Relaxed structures: NaZrS2

In NaZrS2, every Zr atom was replaced by Sn or Hf. Each began in the structure of NaZrS2, and the atoms and the lattice relaxed within its symmetry.

NaZrS2 (R-3m), relaxed in OFR2 (VASP):
{"group": "R-3m", "cell": {"a": 3.639, "c": 20.162}, "sites": [["Na", "3a", 0, 0, 0], ["S", "6c", 0, 0, 0.2427], ["Zr", "3b", 0, 0, 0.5]]}

NaZrS2 (R-3m), relaxed in HSE06 (our DFT code):
{"group": "R-3m", "cell": {"a": 3.651, "c": 20.436}, "sites": [["Na", "3a", 0, 0, 0], ["S", "6c", 0, 0, 0.2416], ["Zr", "3b", 0, 0, 0.5]]}

NaSnS2 (R-3m), relaxed in r2SCAN (our DFT code):
{"group": "R-3m", "cell": {"a": 3.872, "c": 20.327}, "sites": [["Na", "3a", 0, 0, 0], ["S", "6c", 0, 0, 0.2434], ["Sn", "3b", 0, 0, 0.5]]}

NaSnS2 (R-3m), relaxed in r2SCAN+SOC (our DFT code):
{"group": "R-3m", "cell": {"a": 3.872, "c": 20.321}, "sites": [["Na", "3a", 0, 0, 0], ["S", "6c", 0, 0, 0.2434], ["Sn", "3b", 0, 0, 0.5]]}

NaSnS2 (R-3m), relaxed in OFR2 (VASP):
{"group": "R-3m", "cell": {"a": 3.842, "c": 20.125}, "sites": [["Na", "3a", 0, 0, 0], ["S", "6c", 0, 0, 0.2442], ["Sn", "3b", 0, 0, 0.5]]}

NaSnS2 (R-3m), relaxed in HSE06 (our DFT code):
{"group": "R-3m", "cell": {"a": 3.862, "c": 20.401}, "sites": [["Na", "3a", 0, 0, 0], ["S", "6c", 0, 0, 0.2426], ["Sn", "3b", 0, 0, 0.5]]}

NaHfS2 (R-3m), relaxed in PBEsol (our DFT code):
{"group": "R-3m", "cell": {"a": 3.592, "c": 20.318}, "sites": [["Hf", "3b", 0, 0, 0.5], ["Na", "3a", 0, 0, 0], ["S", "6c", 0, 0, 0.241]]}

NaHfS2 (R-3m), relaxed in r2SCAN+SOC (our DFT code):
{"group": "R-3m", "cell": {"a": 3.637, "c": 20.244}, "sites": [["Hf", "3b", 0, 0, 0.5], ["Na", "3a", 0, 0, 0], ["S", "6c", 0, 0, 0.241]]}

NaHfS2 (R-3m), relaxed in OFR2 (VASP):
{"group": "R-3m", "cell": {"a": 3.6, "c": 20.091}, "sites": [["Hf", "3b", 0, 0, 0.5], ["Na", "3a", 0, 0, 0], ["S", "6c", 0, 0, 0.2416]]}

NaHfS2 (R-3m), relaxed in HSE06 (our DFT code):
{"group": "R-3m", "cell": {"a": 3.627, "c": 20.386}, "sites": [["Hf", "3b", 0, 0, 0.5], ["Na", "3a", 0, 0, 0], ["S", "6c", 0, 0, 0.2408]]}
